Relaxed surfaces of Nb4Sn3 (I4/mmm)

Miller indices refer to the conventional cell with roughly a = 3.6 Å, c = 21.4 Å. A slab's termination, or an adsorbate's site, needn't be the most stable one. Unless it was free, the lattice is the bulk crystal's, which may come from another functional.

A (001) slab (Nb4Sn3), relaxed in RPBE:
7
Lattice="3.6323 0 0 0 3.6323 0 0 0 23.7475" pbc="T T F"
Sn 0 0 7.361
Nb 1.816 1.816 8.883
Nb 0 0 10.342
Sn 1.816 1.816 11.874
Nb 0 0 13.406
Nb 1.816 1.816 14.864
Sn 0 0 16.386

A (001) slab with H added as an adsorbate (HNb16Sn12), relaxed in RPBE with the first 16 atoms held:
29
Lattice="7.2646 0 0 0 7.2646 0 0 0 23.7475" pbc="T T F"
Sn 0 0 6.111
Sn 3.632 0 6.111
Sn 0 3.632 6.111
Sn 3.632 3.632 6.111
Nb 1.816 1.816 7.633
Nb 5.448 1.816 7.633
Nb 1.816 5.448 7.633
Nb 5.448 5.448 7.633
Nb 0 0 9.092
Nb 3.632 0 9.092
Nb 0 3.632 9.092
Nb 3.632 3.632 9.092
Sn 1.816 1.816 10.624
Sn 5.448 1.816 10.624
Sn 1.816 5.448 10.624
Sn 5.448 5.448 10.624
Nb 3.632 0 12.177
Nb 3.632 3.633 12.177
Nb 0 3.667 12.172
Nb 0 7.23 12.172
H 0 1.816 12.943
Nb 1.861 1.816 13.647
Nb 5.404 1.816 13.647
Nb 1.813 5.448 13.615
Nb 5.452 5.448 13.615
Sn 0 3.651 15.193
Sn 3.632 3.664 15.176
Sn 0 7.245 15.193
Sn 3.632 7.233 15.176

A (001) slab with H added as an adsorbate (HNb16Sn12), relaxed in RPBE with the first 16 atoms held:
29
Lattice="7.2646 0 0 0 7.2646 0 0 0 23.7475" pbc="T T F"
Sn 0 0 6.111
Sn 3.632 0 6.111
Sn 0 3.632 6.111
Sn 3.632 3.632 6.111
Nb 1.816 1.816 7.633
Nb 5.448 1.816 7.633
Nb 1.816 5.448 7.633
Nb 5.448 5.448 7.633
Nb 0 0 9.092
Nb 3.632 0 9.092
Nb 0 3.632 9.092
Nb 3.632 3.632 9.092
Sn 1.816 1.816 10.624
Sn 5.448 1.816 10.624
Sn 1.816 5.448 10.624
Sn 5.448 5.448 10.624
Nb 3.644 3.644 12.157
Nb 7.253 3.644 12.157
Nb 3.644 7.253 12.157
Nb 7.253 7.253 12.157
Nb 1.816 1.816 13.623
Nb 5.448 1.816 13.642
Nb 1.816 5.448 13.642
Nb 5.448 5.448 13.568
Sn 0 0 15.15
Sn 3.632 0 15.15
Sn 0 3.632 15.15
Sn 3.632 3.632 15.15
H 1.816 1.816 15.47
